Relaxed structures: P-6m2 WN(0001) on F-43m InAs(111)A

9 cells of WN(0001) on 4 of InAs(111)A, with [11-20] along [10-1]; the film is strained by +0.9% and +0.9% in the plane and −0.5% along its normal. The learned potential PET-MAD placed the film on the substrate, for up to three pairs of terminations. DFT then relaxed up to 6 Å on each side of the interface, with the rest of the substrate held and the rest of the film rigid, and the same atoms of each slab alone.

The strained slab of P-6m2 WN(0001) alone (36 N and 36 W atoms), relaxed in r2SCAN+rVV10:
72
Lattice="8.6093 0 0 -4.3047 7.4559 0 0 0 23.04" pbc="T T F"
W 1.228 1.605 6.683
W 4.098 1.606 6.682
W 6.968 1.606 6.683
W -0.207 4.091 6.683
W 2.663 4.091 6.682
W 5.533 4.091 6.683
W -1.641 6.576 6.682
W 1.228 6.576 6.682
W 4.098 6.577 6.683
N -0.203 0.776 8.091
N 2.666 0.776 8.091
N 5.536 0.776 8.091
N -1.638 3.261 8.091
N 1.231 3.261 8.091
N 4.101 3.261 8.091
N -3.073 5.747 8.091
N -0.204 5.747 8.091
N 2.666 5.746 8.091
W 1.24 1.6 9.471
W 4.109 1.6 9.471
W 6.979 1.6 9.471
W -0.196 4.085 9.471
W 2.674 4.085 9.471
W 5.544 4.085 9.471
W -1.631 6.571 9.471
W 1.239 6.571 9.471
W 4.109 6.57 9.471
N -0.173 0.759 10.923
N 2.696 0.759 10.923
N 5.566 0.759 10.923
N -1.609 3.244 10.923
N 1.261 3.244 10.923
N 4.131 3.244 10.923
N -3.043 5.729 10.923
N -0.174 5.729 10.923
N 2.696 5.729 10.923
W 1.259 1.588 12.336
W 4.128 1.588 12.336
W 6.998 1.588 12.336
W -0.176 4.073 12.336
W 2.694 4.073 12.336
W 5.563 4.073 12.336
W -1.611 6.559 12.336
W 1.259 6.559 12.336
W 4.128 6.559 12.336
N -0.175 0.76 13.693
N 2.695 0.76 13.693
N 5.564 0.76 13.693
N -1.61 3.245 13.693
N 1.26 3.245 13.693
N 4.13 3.245 13.693
N -3.045 5.73 13.693
N -0.175 5.73 13.693
N 2.695 5.73 13.693
W 1.263 1.59 15.236
W 4.133 1.59 15.236
W 7.002 1.59 15.236
W -0.172 4.075 15.236
W 2.698 4.075 15.236
W 5.568 4.075 15.236
W -1.607 6.561 15.236
W 1.263 6.561 15.236
W 4.133 6.561 15.236
N -0.17 0.762 16.354
N 2.699 0.762 16.354
N 5.569 0.762 16.354
N -1.605 3.248 16.354
N 1.265 3.248 16.354
N 4.134 3.248 16.354
N -3.04 5.733 16.354
N -0.17 5.733 16.354
N 2.699 5.733 16.354

The interface (28 As, 28 In, 36 N and 36 W atoms), relaxed in r2SCAN+rVV10:
128
Lattice="8.6093 0 0 -4.3047 7.4559 0 0 0 48" pbc="T T F"
As 4.307 2.415 6.592
As -2.089 6.244 6.591
As 2.097 6.245 6.591
In 2.574 3.971 7.768
In 6.053 3.959 7.76
In 4.309 6.977 7.759
In 0.003 7.455 7.756
As 0 0.017 10.351
As -2.137 3.715 10.356
As 2.136 3.714 10.357
As 0 7.451 10.386
In 2.167 1.229 11.24
In 6.443 1.23 11.24
In -0.002 4.984 11.241
In 4.304 4.97 11.25
As 2.152 1.243 13.876
As 6.457 1.243 13.876
As 0 4.971 13.876
As 4.305 4.971 13.876
In 0 2.485 14.754
In 4.305 2.485 14.754
In -2.152 6.213 14.754
In 2.152 6.213 14.754
As 0 2.485 17.39
As 4.305 2.485 17.39
As -2.152 6.213 17.39
As 2.152 6.213 17.39
In 0 0 18.269
In 4.305 0 18.269
In -2.152 3.728 18.269
In 2.152 3.728 18.269
As 0 0 20.905
As 4.305 0 20.905
As -2.152 3.728 20.905
As 2.152 3.728 20.905
In 2.152 1.243 21.784
In 6.457 1.243 21.784
In 0 4.971 21.784
In 4.305 4.971 21.784
As 2.152 1.243 24.42
As 6.457 1.243 24.42
As 0 4.971 24.42
As 4.305 4.971 24.42
In -0.001 2.486 25.19
In 4.304 2.475 25.331
In -2.143 6.219 25.331
In 2.143 6.218 25.334
As -0.011 2.493 27.816
As 4.281 2.463 27.962
As -2.143 6.245 27.962
As 2.082 6.257 27.975
In -0.033 0.155 28.969
In -2.037 3.661 28.965
In 2.001 3.683 28.968
In 4.263 0.026 29.052
As 4.302 4.973 29.889
W 4.295 1.595 31.7
W 1.43 1.66 31.715
W 7.171 1.652 31.714
W 0.003 4.148 31.714
W 2.838 4.111 31.74
W 5.768 4.127 31.74
W -1.386 6.668 31.699
W 1.386 6.657 31.693
W 4.317 6.671 31.74
N 7.173 0.01 33.147
N 0.011 2.48 33.124
N 1.426 4.967 33.147
N 0.017 7.447 33.125
N 1.451 0.005 33.159
N 2.874 2.47 33.159
N 5.748 2.475 33.159
N -1.421 4.97 33.159
N 4.307 4.97 33.188
W 1.443 1.653 34.535
W 4.307 1.669 34.529
W 7.16 1.657 34.533
W -0.007 4.156 34.533
W -1.443 6.621 34.529
W 1.445 6.623 34.532
W 2.846 4.144 34.553
W 5.738 4.144 34.554
W 4.292 6.649 34.553
N 1.418 0.013 35.987
N 4.29 0.008 35.974
N 7.152 0.018 35.977
N -0.021 2.497 35.962
N 2.85 2.493 35.987
N 5.718 2.497 35.983
N -1.456 4.984 35.984
N 1.408 4.981 35.977
N 4.28 4.985 35.993
W 1.409 1.67 37.404
W 4.279 1.67 37.404
W 7.149 1.67 37.404
W -0.026 4.156 37.404
W 2.844 4.156 37.404
W 5.714 4.156 37.404
W -1.461 6.641 37.404
W 1.409 6.641 37.404
W 4.279 6.641 37.404
N 1.41 0.014 38.761
N 4.279 0.014 38.761
N 7.149 0.014 38.761
N -0.025 2.5 38.761
N 2.845 2.5 38.761
N 5.714 2.5 38.761
N -1.46 4.985 38.761
N 1.41 4.985 38.761
N 4.279 4.985 38.761
W 1.41 1.675 40.304
W 4.279 1.675 40.304
W 7.149 1.675 40.304
W -0.025 4.16 40.304
W 2.844 4.16 40.304
W 5.714 4.16 40.304
W -1.46 6.646 40.304
W 1.41 6.646 40.304
W 4.279 6.646 40.304
N 1.41 0.02 41.422
N 4.279 0.02 41.422
N 7.149 0.02 41.422
N -0.025 2.505 41.422
N 2.845 2.505 41.422
N 5.714 2.505 41.422
N -1.46 4.99 41.422
N 1.41 4.99 41.422
N 4.279 4.99 41.422
